Relaxed structures from a DFT study of these cases:
- Pd vacancy in Pd2Si (P-62m)
- Si vacancy in Pd2Si (P-62m)
- interstitial Pd in Pd2Si (P-62m)
- interstitial Si in Pd2Si (P-62m)
- Pd on Si's site in Pd2Si (P-62m)
- Si on Pd's site in Pd2Si (P-62m)

They can include metastable forms and reference structures, such as a clean host or a free molecule. Learned potentials proposed many of the starting structures, and made any amorphous part.

A periodic cell (Pd121Si59), relaxed in r2SCAN:
180
Lattice="12.9425 0 0 -6.4713 11.2086 0 0 0 17.5098" pbc="T T T"
Pd 1.521 5.599 0.006
Pd 4.051 7.091 0.034
Pd 11.23 0.027 0.147
Pd 7.26 1.491 0.065
Si 9.679 1.872 0.122
Si -0.047 3.818 0.117
Pd 10.522 4.147 0.081
Si 3.266 9.372 0.136
Pd 0.565 0.046 1.751
Pd 8.954 0.03 1.751
Pd 4.982 2.134 1.751
Pd -1.178 2.282 1.751
Pd 2.05 3.332 1.751
Pd 8.334 3.446 1.751
Si 3.237 5.567 1.751
Pd 5.788 5.552 1.751
Si 9.619 5.7 1.751
Pd -0.719 5.755 1.751
Pd 8.078 7.651 1.751
Pd 1.881 7.807 1.751
Pd -1.025 8.809 1.751
Pd 5.327 8.939 1.751
Pd -3.557 10.101 1.751
Si -0.12 11.152 1.751
Pd 11.23 0.027 3.355
Pd 7.26 1.491 3.437
Si 9.679 1.872 3.38
Si -0.047 3.818 3.385
Pd 10.522 4.147 3.421
Si 3.266 9.372 3.366
Si 6.447 3.728 3.538
Pd 1.521 5.599 3.496
Pd 4.051 7.091 3.468
Pd 0.901 9.77 3.536
Si 3.208 1.898 3.589
Pd 4.097 4.146 3.55
Pd 7.98 5.546 3.579
Pd -2.436 7.109 3.552
Si 6.421 7.421 3.564
Si 0.002 7.477 3.578
Pd -1.755 11.199 3.569
Pd 0.833 1.686 3.706
Pd 7.321 9.589 3.749
Si -3.256 9.31 3.981
Si 12.797 0.04 5.188
Pd 9.047 0.135 5.234
Pd 11.416 2.149 5.24
Pd -0.691 5.474 5.243
Pd 4.931 9.112 5.231
Si 6.528 0.047 5.256
Pd 2.503 0.103 5.273
Pd 5.261 2.256 5.285
Pd 8.49 3.308 5.26
Si 9.72 5.513 5.278
Si 3.225 5.656 5.281
Pd 5.764 5.688 5.288
Pd 1.929 7.812 5.268
Pd -1.151 8.954 5.269
Pd 2.017 3.469 5.367
Pd 8.384 7.67 5.368
Pd 7.271 9.727 6.908
Pd -1.726 11.199 6.943
Pd 0.781 1.504 6.955
Si 3.213 1.897 6.989
Si -0.003 3.752 7.017
Pd 4.124 4.16 7.035
Pd 7.987 5.527 7.043
Pd 1.508 5.637 7.046
Pd -2.35 7.068 6.982
Pd 4.073 7.115 7.042
Si 6.457 7.451 7.042
Si -3.267 9.33 6.984
Pd 0.88 9.765 7.02
Pd 11.214 0.008 7.078
Pd 7.314 1.481 7.068
Si 9.689 1.865 7.097
Si 6.466 3.714 7.066
Pd -2.374 4.112 7.07
Si 0.019 7.496 7.053
Si 3.223 9.364 7.072
Pd 5.109 2.166 8.749
Pd 1.973 3.379 8.733
Pd -4.511 7.829 8.695
Pd -1.314 9.016 8.724
Si -6.443 11.203 8.741
Pd -3.942 11.205 8.681
Pd 8.995 0.005 8.819
Pd -1.245 2.217 8.798
Pd 8.434 3.388 8.814
Si -3.235 5.627 8.765
Pd -0.693 5.64 8.786
Si 3.23 5.611 8.771
Pd 5.779 5.64 8.787
Pd 1.937 7.823 8.786
Pd 5.249 8.988 8.768
Si -0.059 11.2 8.761
Pd 0.884 1.463 10.506
Pd 7.262 1.488 10.506
Si 3.226 1.87 10.506
Si 9.698 1.865 10.506
Si 0.004 3.724 10.506
Si 6.462 3.753 10.506
Pd -2.375 4.138 10.506
Pd 4.089 4.124 10.506
Pd 1.523 5.584 10.506
Pd 7.998 5.642 10.506
Pd -2.408 7.116 10.506
Pd 4.073 7.11 10.506
Si -0.021 7.468 10.506
Si 6.467 7.492 10.506
Si -3.253 9.343 10.506
Si 3.217 9.357 10.506
Pd -5.589 9.736 10.506
Pd 0.8 9.724 10.506
Pd -1.764 11.192 10.506
Pd 4.777 11.197 10.506
Pd 8.995 0.005 12.193
Pd -1.245 2.217 12.214
Pd 8.434 3.388 12.198
Si -3.235 5.627 12.247
Pd -0.693 5.64 12.226
Si 3.23 5.611 12.241
Pd 5.779 5.64 12.224
Pd 1.937 7.823 12.226
Pd 5.249 8.988 12.244
Pd 5.109 2.166 12.263
Pd 1.973 3.379 12.278
Pd -4.511 7.829 12.317
Pd -1.314 9.016 12.288
Si -6.443 11.203 12.271
Pd -3.942 11.205 12.33
Si -0.059 11.2 12.251
Pd 11.214 0.008 13.934
Pd 7.314 1.481 13.944
Si 9.689 1.865 13.915
Si 6.466 3.714 13.946
Pd -2.374 4.112 13.942
Si 3.223 9.364 13.939
Si 3.213 1.897 14.023
Si -0.003 3.752 13.995
Pd 4.124 4.16 13.976
Pd 7.987 5.527 13.968
Pd 1.508 5.637 13.965
Pd -2.35 7.068 14.029
Pd 4.073 7.115 13.97
Si 0.019 7.496 13.959
Si 6.457 7.451 13.969
Si -3.267 9.33 14.028
Pd 0.88 9.765 13.992
Pd 0.781 1.504 14.057
Pd 7.271 9.727 14.103
Pd -1.726 11.199 14.068
Pd 2.017 3.469 15.644
Pd 8.384 7.67 15.644
Pd 2.503 0.103 15.739
Pd 5.261 2.256 15.727
Si 9.72 5.513 15.733
Si 3.225 5.656 15.731
Pd 5.764 5.688 15.724
Pd 1.929 7.812 15.743
Pd -1.151 8.954 15.742
Si 6.528 0.047 15.756
Si 12.797 0.04 15.823
Pd 9.047 0.135 15.778
Pd 11.416 2.149 15.772
Pd 8.49 3.308 15.752
Pd -0.691 5.474 15.769
Pd 4.931 9.112 15.781
Si -3.256 9.31 17.03
Pd 0.833 1.686 17.306
Pd 7.321 9.589 17.263
Si 3.208 1.898 17.423
Pd 7.98 5.546 17.433
Si 6.421 7.421 17.448
Si 0.002 7.477 17.434
Pd -1.755 11.199 17.442
Si 6.447 3.728 17.474
Pd 4.097 4.146 17.462
Pd -2.436 7.109 17.459
Pd 0.901 9.77 17.476
